Relaxed crystal structures

C4H10ONBr (P21/c), relaxed in r2SCAN+rVV10:
{"group": "P2_1/c", "cell": {"a": 6.037, "b": 10.209, "c": 10.052, "beta": 100.67}, "sites": [["C", "4e", 0.1763, 0.2132, 0.2322], ["C", "4e", 0.1781, 0.527, 0.7079], ["C", "4e", 0.3109, 0.22, 0.1197], ["C", "4e", 0.3121, 0.5073, 0.5966], ["H", "4e", -0.0037, 0.2193, 0.1909], ["H", "4e", -0.0018, 0.531, 0.6663], ["H", "4e", 0.1068, 0.0766, 0.3717], ["H", "4e", 0.2241, 0.2096, 0.8069], ["H", "4e", 0.2289, 0.616, 0.7651], ["H", "4e", 0.269, 0.1893, 0.5637], ["H", "4e", 0.2732, 0.5864, 0.5231], ["H", "4e", 0.3815, 0.083, 0.3579], ["H", "4e", 0.4925, 0.2188, 0.1609], ["H", "4e", 0.4937, 0.5098, 0.6384], ["O", "4e", 0.2553, 0.1136, 0.0281], ["N", "4e", 0.2163, 0.0852, 0.304], ["Br", "4e", 0.2474, 0.6243, 0.0693]]}

ZnC6O3NH14Cl (P-1), relaxed in r2SCAN+rVV10:
{"group": "P-1", "cell": {"a": 7.28, "b": 7.918, "c": 8.223, "alpha": 89.15, "beta": 76.48, "gamma": 74.9}, "sites": [["N", "2i", 0.1509, 0.215, 0.2652], ["H", "2i", 0.0452, 0.9365, 0.6534], ["H", "2i", 0.0734, 0.7599, 0.5115], ["H", "2i", 0.0508, 0.4832, 0.3276], ["H", "2i", 0.1827, 0.8501, 0.2446], ["H", "2i", 0.231, 0.5505, 0.6938], ["H", "2i", 0.2206, 0.5426, 0.9695], ["H", "2i", 0.2328, 0.8653, 0.9685], ["H", "2i", 0.2424, 0.3722, 0.4215], ["H", "2i", 0.3019, 0.0323, 0.4143], ["H", "2i", 0.3391, 0.7284, 0.6679], ["H", "2i", 0.3445, 0.5617, 0.183], ["H", "2i", 0.443, 0.8028, 0.1756], ["H", "2i", 0.4487, 0.0928, 0.2314], ["H", "2i", 0.4795, 0.3407, 0.1431], ["Zn", "2i", 0.1371, 0.2169, 0.0069], ["C", "2i", 0.0441, 0.7994, 0.6445], ["C", "2i", 0.1888, 0.3811, 0.3066], ["C", "2i", 0.2036, 0.691, 0.7237], ["C", "2i", 0.3051, 0.9032, 0.1844], ["C", "2i", 0.3097, 0.0618, 0.2825], ["C", "2i", 0.3332, 0.4298, 0.1607], ["O", "2i", 0.1531, 0.7211, 0.9005], ["O", "2i", 0.2707, 0.4198, 0.0098], ["O", "2i", 0.2843, 0.9538, 0.0201], ["Cl", "2i", 0.1785, 0.2022, 0.7269]]}

C5H9O2N (P21/c), relaxed in r2SCAN+rVV10:
{"group": "P2_1/c", "cell": {"a": 8.717, "b": 5.292, "c": 11.302, "beta": 96.9}, "sites": [["C", "4e", 0.1005, 0.1656, 0.3977], ["C", "4e", 0.1474, 0.2161, 0.2737], ["C", "4e", 0.2413, 0.2514, 0.9836], ["C", "4e", 0.3191, 0.1531, 0.2898], ["C", "4e", 0.3488, 0.6317, 0.7924], ["H", "4e", -0.0056, 0.2368, 0.9132], ["H", "4e", 0.0806, 0.5364, 0.9085], ["H", "4e", 0.0843, 0.1021, 0.2038], ["H", "4e", 0.1346, 0.0845, 0.7493], ["H", "4e", 0.2284, 0.067, 0.0245], ["H", "4e", 0.2738, 0.109, 0.5528], ["H", "4e", 0.381, 0.2392, 0.2222], ["H", "4e", 0.3938, 0.0346, 0.8946], ["H", "4e", 0.4699, 0.1896, 0.4488], ["O", "4e", 0.3147, 0.7489, 0.6976], ["O", "4e", 0.4061, 0.725, 0.8918], ["N", "4e", 0.3712, 0.2287, 0.9072]]}

C6H5O4N2F (P21/c), relaxed in r2SCAN+rVV10:
{"group": "P2_1/c", "cell": {"a": 4.815, "b": 16.661, "c": 9.199, "beta": 114.53}, "sites": [["C", "4e", -0.0065, 0.0877, 0.1437], ["C", "4e", 0.0854, 0.1545, 0.0937], ["C", "4e", 0.1831, 0.0493, 0.2907], ["C", "4e", 0.3085, 0.1704, 0.7102], ["C", "4e", 0.4396, 0.2343, 0.6395], ["C", "4e", 0.4335, 0.6532, 0.177], ["H", "4e", 0.0567, 0.6866, 0.5138], ["H", "4e", 0.2211, 0.0596, 0.6943], ["H", "4e", 0.3357, 0.2284, 0.51], ["H", "4e", 0.3135, 0.7272, 0.8164], ["H", "4e", 0.385, 0.5587, 0.027], ["O", "4e", 0.1074, 0.5088, 0.8504], ["O", "4e", 0.1716, 0.1857, 0.7918], ["O", "4e", 0.1873, 0.6835, 0.0934], ["O", "4e", 0.3589, 0.0973, 0.6716], ["N", "4e", 0.3681, 0.1864, 0.18], ["N", "4e", 0.4671, 0.0834, 0.3657], ["F", "4e", 0.2848, 0.5567, 0.4386]]}

C6H14O4N4S (C2/c), relaxed in r2SCAN+rVV10:
{"group": "C2/c", "cell": {"a": 8.602, "b": 5.482, "c": 20.614, "beta": 99.85}, "sites": [["C", "8f", 0.0108, 0.1012, 0.1183], ["C", "8f", 0.0709, 0.2876, 0.345], ["C", "8f", 0.1048, 0.0503, 0.9285], ["H", "8f", 0.0676, 0.3005, 0.561], ["H", "8f", 0.0856, 0.0195, 0.6526], ["H", "8f", 0.0888, 0.1949, 0.0895], ["H", "8f", 0.1202, 0.3517, 0.9864], ["H", "8f", 0.1389, 0.1944, 0.3119], ["H", "8f", 0.152, 0.3976, 0.3795], ["H", "8f", 0.1586, 0.3735, 0.2049], ["O", "8f", 0.1402, 0.2542, 0.7782], ["O", "8f", 0.2452, 0.0117, 0.4446], ["N", "8f", 0.0471, 0.2505, 0.9523], ["N", "8f", 0.0496, 0.4496, 0.1915], ["S", "4e", 0, 0.614, 0.25]]}

(C5H9N4)(CH3O3S)·H2O (P-1), relaxed in r2SCAN+rVV10:
{"group": "P-1", "cell": {"a": 5.232, "b": 11.361, "c": 10.822, "alpha": 122.92, "beta": 88.18, "gamma": 91.6}, "sites": [["C", "2i", 0.3292, 0.2808, 0.1636], ["C", "2i", 0.6391, 0.2431, 0.2942], ["C", "2i", 0.5425, 0.1111, 0.2368], ["C", "2i", 0.3253, 0.0698, 0.146], ["C", "2i", 0.8509, 0.3059, 0.4], ["C", "2i", 0.5857, 0.8248, 0.3951], ["H", "2i", 0.0889, 0.3376, 0.0592], ["H", "2i", 0.3331, 0.4577, 0.1593], ["H", "2i", 0.5954, 0.4292, 0.3051], ["H", "2i", 0.0587, 0.9171, 0.0253], ["H", "2i", 0.2766, 0.8713, 0.1082], ["H", "2i", 0.6273, 0.0408, 0.2616], ["H", "2i", 0.9708, 0.3749, 0.3811], ["H", "2i", -0.032, 0.2253, 0.394], ["H", "2i", 0.7715, 0.3688, 0.512], ["H", "2i", 0.6208, 0.8674, 0.327], ["H", "2i", 0.6713, 0.8924, 0.5026], ["H", "2i", 0.3814, 0.8095, 0.4049], ["H", "2i", 0.2726, 0.5965, -0.0081], ["H", "2i", 0.125, 0.6819, 0.1412], ["O", "2i", 0.6824, 0.6034, 0.3984], ["O", "2i", 0.6164, 0.5739, 0.1612], ["O", "2i", 1.0083, 0.6868, 0.2964], ["O", "2i", 0.183, 0.6844, 0.0557], ["N", "2i", 0.2253, 0.1543, 0.1089], ["N", "2i", 0.5305, 0.3267, 0.2569], ["N", "2i", 0.2351, 0.3684, 0.1319], ["N", "2i", 0.2099, 0.9465, 0.0946], ["S", "2i", 0.7355, 0.6596, 0.3058]]}
